Relaxed surfaces of Au2Ta4N3 (P63/mmc)

Miller indices refer to the conventional cell with roughly a = 2.9 Å, c = 31.2 Å. A slab's termination, or an adsorbate's site, needn't be the most stable one. Unless it was free, the lattice is the bulk crystal's, which may come from another functional.

A (0001) slab with Au2 beyond the crystal's formula (Au6N6Ta8), relaxed in r2SCAN:
20
Lattice="2.9478 0 0 -1.4739 2.5529 0 0 0 48.5194" pbc="T T F"
Au 0 1.702 7.554
Au 1.474 0.851 9.908
Ta 0 0 12.14
N 1.474 0.851 13.585
Ta 0 0 15.019
N 1.474 0.851 16.455
Ta 0 0 17.905
N 1.474 0.851 19.324
Ta 0 0 20.785
Au 1.474 0.851 23.037
Au 0 1.702 25.482
Ta 0 0 27.735
N 0 1.702 29.195
Ta 0 0 30.614
N 0 1.702 32.064
Ta 0 0 33.5
N 0 1.702 34.935
Ta 0 0 36.38
Au 0 1.702 38.611
Au 1.474 0.851 40.965
